Relaxed structures from a DFT study of Ta(OMe)5 adsorbed on α-cristobalite SiO2(101) with 4.9 single silanols per nm²

They can include metastable forms and reference structures, such as a clean host or a free molecule. Learned potentials proposed many of the starting structures, and made any amorphous part.

A slab (C5H31O69Si32Ta), relaxed in r2SCAN+rVV10 with the first 40 atoms held:
138
Lattice="12.8567 0 0 -2.0524 12.6918 0 0 0 32" pbc="T T F"
H 7.08 2.814 5
H 3.353 5.987 5
H -0.375 9.16 5
H 8.755 12.333 5
H 1.73 0.184 5.474
H 10.859 3.357 5.474
H 7.132 6.53 5.474
H 3.405 9.703 5.474
O 5.86 1.102 6.332
O 2.133 4.275 6.332
O 11.262 7.448 6.332
O 7.535 10.621 6.332
Si 6.589 2.542 6.355
Si 2.862 5.715 6.355
Si -0.866 8.888 6.355
Si 8.264 12.061 6.355
Si 2.254 0.294 6.843
O 9.267 0.518 6.773
Si 11.383 3.467 6.843
O 5.539 3.691 6.773
Si 7.656 6.64 6.843
O 1.812 6.864 6.773
Si 3.929 9.813 6.843
O 10.941 10.037 6.773
O 0 2.816 6.898
O 9.129 5.989 6.898
O 5.402 9.162 6.898
O 1.675 12.335 6.898
Si 5.232 0.017 7.345
O 2.383 1.84 7.29
Si 1.505 3.19 7.345
O 11.512 5.013 7.29
Si 10.634 6.363 7.345
O 7.785 8.186 7.29
Si 6.907 9.536 7.345
O 4.058 11.358 7.29
O 7.806 2.577 7.414
O 4.078 5.75 7.414
O 0.351 8.923 7.414
O 9.48 12.096 7.414
Si 10.773 11.235 7.848
Si 9.107 1.72 7.85
O 10.408 2.676 7.864
Si 5.38 4.896 7.851
O 6.682 5.849 7.863
Si 1.649 8.067 7.857
O 2.957 9.016 7.863
O -0.777 12.187 7.866
O 5.249 0.635 8.838
O 1.531 3.795 8.844
O 10.667 7 8.824
O 6.955 10.175 8.823
O 10.501 10.644 9.323
O 8.928 1.149 9.353
O 5.2 4.348 9.359
O 1.449 7.522 9.365
O 9.228 5.303 10.221
O 5.496 8.483 10.201
O 1.731 11.649 10.226
Si 4.574 0.365 10.281
O 0.07 2.127 10.268
Si 0.876 3.533 10.294
Si 10 6.728 10.259
Si 6.286 9.895 10.254
O 3.602 1.598 10.644
O -0.131 4.754 10.63
O 8.96 7.914 10.598
O 5.254 11.092 10.588
Si 11.044 10.807 10.838
Si 9.405 1.347 10.887
Si 5.664 4.55 10.896
Si 1.919 7.723 10.905
O -0.348 10.155 10.936
O 7.139 3.942 11.144
O 3.399 7.11 11.112
O 10.863 0.72 11.153
O -1.677 12.366 11.233
O 9.506 2.904 11.294
O 5.773 6.109 11.317
O 2.028 9.273 11.343
O 5.747 0.34 11.404
Si 12.424 1.059 11.388
O 2.016 3.519 11.441
Si 8.692 4.295 11.376
O 11.155 6.743 11.39
Si 4.939 7.489 11.361
O 7.428 9.905 11.399
Si 1.14 10.635 11.364
Si 8.749 9.035 11.749
Si 5.048 12.227 11.714
O 8.333 0.564 11.818
Si 3.376 2.712 11.804
O 4.612 3.761 11.825
Si -0.374 5.893 11.756
O 0.889 6.897 11.843
O 10.02 10.029 11.826
O 8.924 4.999 12.832
O 5.12 8.258 12.797
O 1.111 11.384 12.771
O -0.2 1.69 12.871
H 4.856 10.462 13.103
H 0.685 1.575 13.241
H 6.471 2.305 13.17
H 9.833 4.961 13.164
O -0.737 5.196 13.184
H 5.996 8.197 13.202
O 8.421 8.306 13.167
O 4.925 11.431 13.158
O 3.129 2.049 13.254
H 8.727 7.397 13.273
H -0.284 4.377 13.407
H 1.769 11.28 13.516
H 3.819 1.483 13.647
C 6.186 2.197 14.22
H 7.564 12.323 14.163
O 5.584 0.933 14.443
H 9.426 1.369 14.446
H 5.472 2.988 14.463
H 6.851 9.949 14.562
H 7.076 2.316 14.843
H 1.311 9.472 14.76
O 2.666 11.015 14.773
C 9.337 0.381 14.91
H 3.007 8.988 15.027
C 2.249 9.744 15.249
Ta 4.265 12.033 15.325
O 8.03 0.176 15.367
C 6.423 9.812 15.563
O 5.125 10.328 15.64
H 10.04 0.325 15.746
H 6.415 8.741 15.787
H 2.09 9.776 16.331
H 7.088 10.31 16.277
O 3.762 12.347 17.11
C 4.39 12.075 18.342
H 4.706 11.028 18.386
H 7.32 0.025 18.467
H 3.686 12.274 19.152

A slab (C5H31O69Si32Ta), relaxed in r2SCAN+rVV10 with the first 40 atoms held:
138
Lattice="12.8567 0 0 -2.0524 12.6918 0 0 0 32" pbc="T T F"
H 7.08 2.814 5
H 3.353 5.987 5
H -0.375 9.16 5
H 8.755 12.333 5
H 1.73 0.184 5.474
H 10.859 3.357 5.474
H 7.132 6.53 5.474
H 3.405 9.703 5.474
O 5.86 1.102 6.332
O 2.133 4.275 6.332
O 11.262 7.448 6.332
O 7.535 10.621 6.332
Si 6.589 2.542 6.355
Si 2.862 5.715 6.355
Si -0.866 8.888 6.355
Si 8.264 12.061 6.355
Si 2.254 0.294 6.843
O 9.267 0.518 6.773
Si 11.383 3.467 6.843
O 5.539 3.691 6.773
Si 7.656 6.64 6.843
O 1.812 6.864 6.773
Si 3.929 9.813 6.843
O 10.941 10.037 6.773
O 0 2.816 6.898
O 9.129 5.989 6.898
O 5.402 9.162 6.898
O 1.675 12.335 6.898
Si 5.232 0.017 7.345
O 2.383 1.84 7.29
Si 1.505 3.19 7.345
O 11.512 5.013 7.29
Si 10.634 6.363 7.345
O 7.785 8.186 7.29
Si 6.907 9.536 7.345
O 4.058 11.358 7.29
O 7.806 2.577 7.414
O 4.078 5.75 7.414
O 0.351 8.923 7.414
O 9.48 12.096 7.414
Si 9.098 1.716 7.848
O 10.405 2.668 7.866
Si 5.38 4.893 7.851
O 6.68 5.849 7.864
Si 1.653 8.068 7.851
O 2.955 9.022 7.863
Si 10.778 11.241 7.857
O -0.771 12.189 7.863
O 5.283 0.658 8.821
O 1.522 3.808 8.837
O 10.659 6.968 8.844
O 6.939 10.172 8.825
O 8.827 1.123 9.323
O 5.199 4.322 9.354
O 1.471 7.519 9.358
O 10.582 10.7 9.368
Si 4.61 0.378 10.25
O 0.049 2.136 10.224
O 5.501 8.475 10.225
O 1.768 11.657 10.193
Si 0.845 3.54 10.28
O 9.193 5.304 10.268
Si 10.002 6.709 10.294
Si 6.272 9.9 10.261
O 3.577 1.573 10.583
O -0.123 4.776 10.64
O 9 7.933 10.629
O 5.232 11.087 10.6
Si 9.366 1.291 10.839
O 10.83 0.64 10.943
Si 5.673 4.517 10.889
Si 1.934 7.723 10.895
Si 11.049 10.904 10.908
O 3.409 7.115 11.144
O -0.328 10.295 11.123
O 9.502 2.85 11.231
O 7.132 3.893 11.155
O 5.773 6.075 11.298
O 2.045 9.283 11.311
O -1.702 12.454 11.347
O 5.75 0.388 11.396
Si 12.318 1.124 11.366
O 2.017 3.509 11.404
Si 8.693 4.235 11.388
O 11.142 6.692 11.441
Si 4.962 7.466 11.379
O 7.427 9.918 11.391
Si 1.217 10.665 11.357
Si 3.368 2.702 11.716
Si 5.019 12.21 11.748
O 8.341 0.512 11.826
O 4.602 3.73 11.819
Si -0.354 5.887 11.803
O 0.88 6.938 11.825
Si 8.756 9.07 11.757
O 10.018 10.077 11.845
O 12.291 1.884 12.768
O 5.192 8.172 12.834
O 1.416 11.437 12.79
O 8.928 4.865 12.871
H 3.231 0.923 13.098
O 3.238 1.895 13.152
H 9.814 4.752 13.239
O -0.601 5.218 13.25
H 2.712 5.466 13.159
H 6.099 8.13 13.171
O 8.396 8.373 13.185
H 2.292 11.365 13.193
O 4.683 11.482 13.166
H 4.997 10.578 13.28
H 8.849 7.553 13.408
H 0.075 1.77 13.523
H 0.088 4.644 13.636
H 5.84 2.738 14.175
C 2.438 5.338 14.209
H -0.702 12.14 14.283
O 1.837 4.07 14.413
H 5.708 4.477 14.485
H 1.729 6.126 14.475
H 5.194 0.395 14.662
H 10.469 12.549 14.691
O 0.982 1.429 14.788
H 3.334 5.443 14.826
C 0.712 0.042 14.943
C 5.584 3.485 14.933
Ta 2.562 2.485 15.323
O 4.269 3.321 15.381
C 4.707 0.261 15.635
O 3.402 0.766 15.629
H 6.279 3.392 15.772
H 2.638 11.882 15.863
H -1.156 12.419 15.972
H 5.323 0.766 16.387
O 2.006 2.823 17.087
H 0.338 1.835 17.785
C 1.375 2.037 18.07
H 1.901 1.085 18.194
H 1.384 2.576 19.018

A slab (C5H31O69Si32Ta), relaxed in r2SCAN+rVV10 with the first 40 atoms held:
138
Lattice="12.8567 0 0 -2.0524 12.6918 0 0 0 32" pbc="T T F"
H 7.08 2.814 5
H 3.353 5.987 5
H -0.375 9.16 5
H 8.755 12.333 5
H 1.73 0.184 5.474
H 10.859 3.357 5.474
H 7.132 6.53 5.474
H 3.405 9.703 5.474
O 5.86 1.102 6.332
O 2.133 4.275 6.332
O 11.262 7.448 6.332
O 7.535 10.621 6.332
Si 6.589 2.542 6.355
Si 2.862 5.715 6.355
Si -0.866 8.888 6.355
Si 8.264 12.061 6.355
Si 2.254 0.294 6.843
O 9.267 0.518 6.773
Si 11.383 3.467 6.843
O 5.539 3.691 6.773
Si 7.656 6.64 6.843
O 1.812 6.864 6.773
Si 3.929 9.813 6.843
O 10.941 10.037 6.773
O 0 2.816 6.898
O 9.129 5.989 6.898
O 5.402 9.162 6.898
O 1.675 12.335 6.898
Si 5.232 0.017 7.345
O 2.383 1.84 7.29
Si 1.505 3.19 7.345
O 11.512 5.013 7.29
Si 10.634 6.363 7.345
O 7.785 8.186 7.29
Si 6.907 9.536 7.345
O 4.058 11.358 7.29
O 7.806 2.577 7.414
O 4.078 5.75 7.414
O 0.351 8.923 7.414
O 9.48 12.096 7.414
Si 9.1 1.716 7.849
O 10.407 2.668 7.866
Si 5.379 4.891 7.854
O 6.68 5.848 7.864
Si 1.652 8.069 7.851
O 2.955 9.021 7.863
Si 10.779 11.239 7.855
O -0.773 12.192 7.863
O 5.27 0.674 8.815
O 1.52 3.808 8.835
O 10.663 6.979 8.838
O 6.93 10.176 8.824
O 8.844 1.127 9.328
O 5.201 4.316 9.357
O 1.466 7.526 9.361
O 10.586 10.675 9.357
Si 4.595 0.398 10.243
O 5.513 8.477 10.235
O 1.76 11.674 10.187
O 0.071 2.174 10.307
Si 0.858 3.583 10.288
O 9.219 5.308 10.262
Si 10.008 6.724 10.289
Si 6.272 9.908 10.267
O 3.553 1.585 10.585
O -0.114 4.821 10.625
O 8.992 7.937 10.622
O 5.231 11.093 10.616
Si 9.378 1.297 10.846
Si 5.681 4.504 10.894
Si 1.939 7.742 10.894
Si 11.058 10.89 10.894
O 10.842 0.644 10.966
O 7.152 3.903 11.147
O 3.411 7.127 11.132
O -0.319 10.284 11.12
O 9.519 2.857 11.237
O 5.761 6.063 11.299
O 2.061 9.303 11.302
O -1.685 12.447 11.297
O 5.746 0.414 11.377
Si 12.334 1.11 11.392
O 2.043 3.592 11.401
Si 8.711 4.245 11.384
O 11.149 6.73 11.436
Si 4.965 7.463 11.382
O 7.435 9.933 11.39
Si 1.221 10.677 11.353
Si 3.356 2.719 11.717
Si 5.008 12.233 11.747
O 8.34 0.524 11.825
O 4.637 3.685 11.826
Si -0.35 5.92 11.799
O 0.886 6.969 11.838
Si 8.758 9.075 11.752
O 10.026 10.074 11.839
O 5.194 8.16 12.84
O 1.419 11.454 12.783
O 12.289 1.719 12.864
O 8.949 4.886 12.863
H 2.645 5.513 13.007
H 3.113 0.928 13.081
O 3.061 1.899 13.124
H 9.851 4.822 13.205
O -0.61 5.222 13.228
H 6.101 8.123 13.175
O 8.398 8.374 13.18
H 2.307 11.413 13.167
O 4.636 11.537 13.171
H 5.001 10.664 13.349
H 0.106 2.259 13.359
H 8.836 7.544 13.39
H 0.031 4.575 13.612
H 5.919 1.835 14.052
C 2.775 5.536 14.09
H 3.506 6.315 14.328
O 0.785 3.224 14.523
H 1.815 5.8 14.548
H 5.715 3.513 14.611
O 3.239 4.299 14.557
H -0.506 11.768 14.604
H 0.157 0.184 14.66
C 5.71 2.463 14.926
H 11.616 3.101 14.936
C -1.015 12.525 15.207
Ta 2.645 2.632 15.296
O 1.911 0.894 15.482
O 4.468 2.127 15.481
C -0.288 3.132 15.471
H 6.499 2.299 15.664
H -0.208 2.228 16.082
H -0.275 3.998 16.137
H -1.335 12.066 16.146
O 2.298 3.266 17.033
H 3.132 5.154 17.178
C 2.838 4.311 17.81
H 3.717 3.952 18.351
H 2.089 4.643 18.532

A slab (C5H31O69Si32Ta), relaxed in r2SCAN+rVV10 with the first 40 atoms held:
138
Lattice="12.8567 0 0 -2.0524 12.6918 0 0 0 32" pbc="T T F"
H 7.08 2.814 5
H 3.353 5.987 5
H -0.375 9.16 5
H 8.755 12.333 5
H 1.73 0.184 5.474
H 10.859 3.357 5.474
H 7.132 6.53 5.474
H 3.405 9.703 5.474
O 5.86 1.102 6.332
O 2.133 4.275 6.332
O 11.262 7.448 6.332
O 7.535 10.621 6.332
Si 6.589 2.542 6.355
Si 2.862 5.715 6.355
Si -0.866 8.888 6.355
Si 8.264 12.061 6.355
Si 2.254 0.294 6.843
O 9.267 0.518 6.773
Si 11.383 3.467 6.843
O 5.539 3.691 6.773
Si 7.656 6.64 6.843
O 1.812 6.864 6.773
Si 3.929 9.813 6.843
O 10.941 10.037 6.773
O 0 2.816 6.898
O 9.129 5.989 6.898
O 5.402 9.162 6.898
O 1.675 12.335 6.898
Si 5.232 0.017 7.345
O 2.383 1.84 7.29
Si 1.505 3.19 7.345
O 11.512 5.013 7.29
Si 10.634 6.363 7.345
O 7.785 8.186 7.29
Si 6.907 9.536 7.345
O 4.058 11.358 7.29
O 7.806 2.577 7.414
O 4.078 5.75 7.414
O 0.351 8.923 7.414
O 9.48 12.096 7.414
Si 5.375 4.894 7.843
Si 9.099 1.718 7.853
O 10.408 2.667 7.868
O 6.682 5.843 7.865
Si 1.653 8.065 7.852
O 2.954 9.022 7.863
Si 10.779 11.24 7.855
O -0.773 12.191 7.864
O 5.255 0.656 8.826
O 1.542 3.8 8.838
O 10.666 6.967 8.841
O 6.965 10.186 8.817
O 8.852 1.154 9.349
O 5.141 4.329 9.334
O 1.481 7.491 9.351
O 10.581 10.69 9.364
O 5.548 8.464 10.188
Si 6.304 9.893 10.25
Si 4.609 0.402 10.279
O 0.12 2.135 10.291
Si 0.91 3.55 10.299
O 9.289 5.283 10.326
Si 10.062 6.705 10.312
O 1.771 11.679 10.251
O 3.604 1.606 10.649
O -0.103 4.763 10.627
O 9.021 7.897 10.649
O 5.256 11.07 10.592
Si 5.694 4.514 10.839
Si 9.374 1.294 10.874
Si 1.981 7.702 10.878
Si 11.07 10.87 10.898
O 10.848 0.658 10.99
O 7.155 3.843 10.956
O 3.463 7.098 11.1
O -0.31 10.258 11.098
O 5.848 6.07 11.252
Si 5.013 7.448 11.339
O 2.086 9.268 11.258
O 5.792 0.391 11.386
Si 12.356 1.108 11.379
O 9.485 2.834 11.351
O 2.074 3.556 11.42
Si 8.667 4.232 11.387
O 11.235 6.742 11.42
O 7.459 9.907 11.383
Si 1.232 10.633 11.372
O -1.702 12.419 11.354
Si 5.03 12.183 11.745
Si 3.42 2.742 11.796
O 4.672 3.763 11.833
Si -0.29 5.885 11.787
O 0.954 6.918 11.839
Si 8.777 9.044 11.76
O 10.044 10.044 11.844
O 8.37 0.47 11.852
O 12.432 1.856 12.814
O 5.239 8.17 12.791
O 1.386 11.298 12.849
O 8.754 4.925 12.85
H 6.668 2.442 13.041
H 6.147 8.132 13.126
O 4.691 11.429 13.15
H -0.539 4.214 13.221
O -0.44 5.174 13.229
O 8.415 8.36 13.197
H 4.903 10.488 13.19
H 2.288 11.403 13.176
O 3.356 2.085 13.274
H 2.818 1.297 13.382
H 8.804 7.496 13.375
H 11.844 1.492 13.524
H 8.615 4.31 13.595
H 7.877 11.751 13.622
H 9.652 11.8 13.722
C 6.73 2.478 14.128
C 8.726 12.031 14.251
O 10.757 0.734 14.541
H 6.425 1.514 14.537
O 8.076 2.781 14.515
H 6.068 3.263 14.496
H 8.701 11.446 15.173
H -0.176 2.971 15.295
O 8.319 0.18 15.536
Ta 9.368 1.751 15.475
O 10.646 3.156 15.528
H 12.092 4.6 15.687
H 6.32 10.836 15.798
C 11.951 3.537 15.884
H 4.729 11.6 15.967
C 5.795 11.721 16.171
H 12.132 3.335 16.944
H 5.952 11.805 17.251
O 9.233 1.774 17.379
H 9.922 3.652 17.945
C 9.651 2.684 18.374
H 10.511 2.278 18.912
H 8.834 2.829 19.084

The free adsorbate (C5H15O5Ta), relaxed in r2SCAN+rVV10:
26
C5H15O5Ta
Ta -0.617 -0.119 0.18
C -2.782 -2.18 -0.78
O -2.21 -1.115 -0.085
H -3.343 -1.811 -1.645
H -3.469 -2.726 -0.128
H -1.999 -2.862 -1.128
C 1.611 -2.124 -0.581
O 0.289 -1.652 -0.549
H 2.007 -2.072 -1.6
H 1.629 -3.169 -0.26
H 2.265 -1.547 0.079
C -0.139 0.74 3.097
O -0.844 0.136 2.039
H 0.053 0 3.877
H 0.813 1.145 2.74
H -0.739 1.549 3.521
C 2.271 1.111 -0.411
O 1.107 0.756 0.275
H 2.301 2.192 -0.578
H 2.331 0.614 -1.386
H 3.158 0.834 0.169
C -0.713 2.507 -1.381
O -1.239 1.264 -0.98
H -1.54 3.186 -1.6
H -0.091 2.951 -0.598
H -0.109 2.393 -2.286
